Relaxed structures: Fm-3m K2SiF6(111) on R-3m Ba3P2O8(0001)

1 cell of K2SiF6(111) on 1 of Ba3P2O8(0001), with [01-1] along [1-210]; the film is strained by −0.3% and −0.3% in the plane and +0.4% along its normal. The learned potential PET-MAD placed the film on the substrate, for up to three pairs of terminations. DFT then relaxed up to 6 Å on each side of the interface, with the rest of the substrate held and the rest of the film rigid, and the same atoms of each slab alone.

The interface (9 Ba, 24 F, 8 K, 24 O, 6 P and 4 Si atoms), relaxed in r2SCAN+rVV10:
75
Lattice="5.575 0 0 -2.7875 4.8281 0 0 0 50.4" pbc="T T F"
Ba -2.787 4.827 6.614
O 2.78 0.162 7.041
O 1.535 2.341 7.048
O 4.044 2.331 7.049
P 2.786 1.609 7.584
O 2.785 1.602 9.127
Ba 0.001 3.222 9.085
O -2.787 4.827 9.139
P 0 0 10.679
O 0 1.455 11.201
O -1.528 4.101 11.201
O 1.528 4.101 11.201
Ba 2.787 1.609 11.741
Ba 0 3.219 13.467
O 1.26 0.727 14.007
O 4.315 0.727 14.007
O 2.788 3.373 14.007
P 0 0 14.537
O 0 0 16.071
Ba 2.787 1.609 16.087
O 0 3.219 16.104
P 0 3.219 17.638
O -1.26 2.491 18.168
O 1.26 2.491 18.168
O 0 4.673 18.168
Ba 0 0 18.708
Ba 2.787 1.609 20.434
O 0 1.76 20.974
O -1.262 3.947 20.975
O 1.263 3.947 20.974
P 0 3.218 21.499
O 0 3.218 23.038
O 2.788 1.608 23.078
Ba 2.788 4.827 23.074
P 2.788 1.608 24.618
O 1.528 0.88 25.151
O 4.048 0.88 25.151
O 2.788 3.063 25.152
Ba 0 3.217 25.609
K 2.788 4.825 27.377
F 2.791 0.199 27.879
F 1.568 2.307 27.88
F 4.005 2.312 27.88
Si 2.788 1.605 28.842
F 1.592 0.91 29.815
F 3.988 0.916 29.814
F 2.784 2.988 29.815
K 0 3.214 30.047
K 2.789 1.605 32.311
F 0.096 1.84 32.475
F -1.238 3.818 32.475
F 1.142 3.983 32.473
Si 0.001 3.214 33.46
F -1.141 2.445 34.446
F 1.239 2.611 34.445
F -0.094 4.589 34.444
K 2.789 4.824 34.609
K 0.001 3.214 36.893
F 4.337 0.6 37.058
F 1.142 0.764 37.055
F 2.883 3.449 37.057
Si 2.788 4.823 38.043
F -0.094 1.37 39.027
F 1.647 4.054 39.029
F -1.548 4.22 39.028
K 2.789 1.605 39.192
K 2.792 4.818 41.483
F 2.803 0.218 41.704
F 1.586 2.28 41.706
F 3.979 2.298 41.704
Si 2.79 1.6 42.698
F 1.591 0.894 43.655
F 4.002 0.913 43.653
F 2.777 2.991 43.654
K 0.004 3.209 43.767

The strained slab of Fm-3m K2SiF6(111) alone (24 F, 8 K and 4 Si atoms), relaxed in r2SCAN+rVV10:
36
Lattice="5.575 0 0 -2.7875 4.8281 0 0 0 30.24" pbc="T T F"
K 2.785 4.819 7.127
F 2.787 0.207 7.235
F 1.576 2.295 7.235
F 3.99 2.299 7.234
Si 2.784 1.6 8.188
F 1.59 0.907 9.184
F 3.984 0.914 9.184
F 2.781 2.983 9.183
K -0.002 3.21 9.391
K 2.789 1.605 11.68
F 0.097 1.839 11.844
F -1.237 3.818 11.845
F 1.143 3.982 11.842
Si 0.002 3.214 12.829
F -1.14 2.445 13.815
F 1.24 2.611 13.814
F -0.093 4.589 13.813
K 2.789 4.823 13.978
K 0.002 3.214 16.263
F 4.338 0.599 16.427
F 1.143 0.764 16.424
F 2.884 3.449 16.427
Si 2.789 4.823 17.412
F -0.093 1.37 18.396
F 1.647 4.054 18.398
F -1.547 4.22 18.397
K 2.789 1.605 18.561
K -2.782 4.818 20.852
F 2.804 0.218 21.073
F 1.587 2.279 21.075
F 3.98 2.298 21.073
Si 2.791 1.6 22.067
F 1.592 0.894 23.024
F 4.003 0.913 23.022
F 2.778 2.991 23.023
K 0.005 3.209 23.136
